Relaxed point defects in Mo3Si4 (I4/mmm)

Each is one defect in a periodic cell, named by the atoms that it adds and removes. Nearby atoms may have rearranged, and its site needn't be the most stable one. Unless it was free, the lattice is the bulk crystal's, which may come from another functional.

Ca in place of one Mo atom (CaMo26Si36), relaxed in PBEsol:
63
Lattice="9.5094 0 0 -4.7547 -4.7547 9.4484 0 -19.0188 18.8969" pbc="T T T"
Mo 0 -3.205 5.54
Mo 3.189 -3.189 5.552
Mo 6.32 -3.189 5.552
Si -1.588 -4.755 6.803
Si 1.588 -4.755 6.803
Si 4.755 -4.755 6.812
Si 0 -6.339 8.144
Si 3.172 -6.337 8.161
Si 6.337 -6.337 8.161
Mo 1.585 -7.925 9.445
Mo 7.925 -7.925 9.445
Mo 4.755 -7.926 9.456
Si 0 -9.509 10.74
Si 3.174 -9.509 10.755
Si 6.335 -9.509 10.755
Si -3.162 -6.347 10.756
Si 0 -6.335 10.755
Si 3.162 -6.347 10.756
Si 1.59 -11.099 12.112
Si 4.755 -11.098 12.123
Si 7.919 -11.099 12.112
Si -1.59 -7.919 12.112
Si 1.59 -7.919 12.112
Si 4.755 -7.921 12.123
Mo 3.115 -12.624 13.321
Mo 6.395 -12.624 13.321
Mo 0 -12.668 13.352
Mo -3.159 -9.509 13.352
Mo 0 -9.509 13.356
Mo 3.159 -9.509 13.352
Ca 4.755 -14.264 14.807
Mo 1.549 -14.264 14.988
Mo 7.96 -14.264 14.988
Mo -1.565 -11.075 15
Mo 1.565 -11.075 15
Mo 4.755 -11.059 14.988
Si 3.13 -15.888 16.246
Si 6.379 -15.888 16.246
Si -3.13 -12.64 16.246
Si 3.13 -12.64 16.246
Si 0 -15.852 16.252
Si 0 -12.676 16.252
Si 1.583 -17.436 17.61
Si 4.755 -17.435 17.592
Si 7.927 -17.436 17.61
Si -1.584 -14.264 17.592
Si 1.584 -14.264 17.592
Si 4.755 -14.264 17.603
Mo 0 -19.019 18.921
Mo 3.172 -19.019 18.905
Mo 6.338 -19.019 18.905
Mo 0 -15.847 18.905
Mo 3.17 -15.849 18.894
Mo 6.339 -15.849 18.894
Si -1.593 -17.426 20.205
Si 1.593 -17.426 20.205
Si 4.755 -17.438 20.203
Si 0 -19.019 21.529
Si 3.166 -19.019 21.572
Si 6.343 -19.019 21.572
Mo -1.64 -20.659 22.77
Mo 1.64 -20.659 22.77
Mo 4.755 -20.614 22.801

Ca in place of one Si atom (CaMo27Si35), relaxed in PBEsol:
63
Lattice="9.5094 0 0 -4.7547 -4.7547 9.4484 0 -19.0188 18.8969" pbc="T T T"
Mo 3.19 -3.19 5.538
Mo 6.32 -3.19 5.538
Mo 0 -3.178 5.551
Si -1.576 -4.755 6.801
Si 1.576 -4.755 6.801
Si 4.755 -4.755 6.796
Si 0 -6.388 8.161
Si 3.181 -6.328 8.151
Si 6.328 -6.328 8.151
Mo 4.755 -7.931 9.447
Mo -1.578 -4.755 9.447
Mo 1.578 -4.755 9.447
Mo -1.649 -7.86 9.531
Mo 1.649 -7.86 9.531
Si 0 -9.509 10.764
Si 3.178 -9.509 10.774
Si 6.331 -9.509 10.774
Si -3.17 -6.339 10.759
Si 0 -6.331 10.774
Si 3.17 -6.339 10.759
Si 1.589 -11.098 12.119
Si 4.755 -11.094 12.115
Si 7.921 -11.098 12.119
Si -1.589 -7.921 12.119
Si 1.589 -7.921 12.119
Si 4.755 -7.925 12.115
Mo 3.166 -12.675 13.339
Mo 6.343 -12.675 13.339
Mo 0 -9.509 13.329
Mo 0 -12.69 13.367
Mo -3.18 -9.509 13.367
Mo 3.18 -9.509 13.367
Mo 4.755 -14.264 14.778
Mo 1.577 -14.264 14.999
Mo 7.933 -14.264 14.999
Mo -1.565 -11.074 14.986
Mo 1.565 -11.074 14.986
Mo 4.755 -11.086 14.999
Si 3.1 -15.919 16.155
Si 6.41 -15.919 16.155
Si 0 -15.84 16.25
Si 0 -12.688 16.25
Si -3.1 -12.609 16.155
Si 3.1 -12.609 16.155
Ca 4.755 -14.264 17.492
Si 1.573 -17.445 17.599
Si 4.755 -17.385 17.61
Si 7.936 -17.445 17.599
Si -1.634 -14.264 17.61
Si 1.634 -14.264 17.61
Mo 0 -19.019 18.91
Mo 0 -15.842 18.895
Mo -3.106 -15.913 18.98
Mo 3.106 -15.913 18.98
Si -1.585 -17.434 20.208
Si 1.585 -17.434 20.208
Si 4.755 -17.442 20.222
Si 0 -19.019 21.533
Si 3.17 -19.019 21.564
Si 6.339 -19.019 21.564
Mo -1.589 -20.607 22.788
Mo 1.589 -20.607 22.788
Mo 4.755 -20.593 22.816
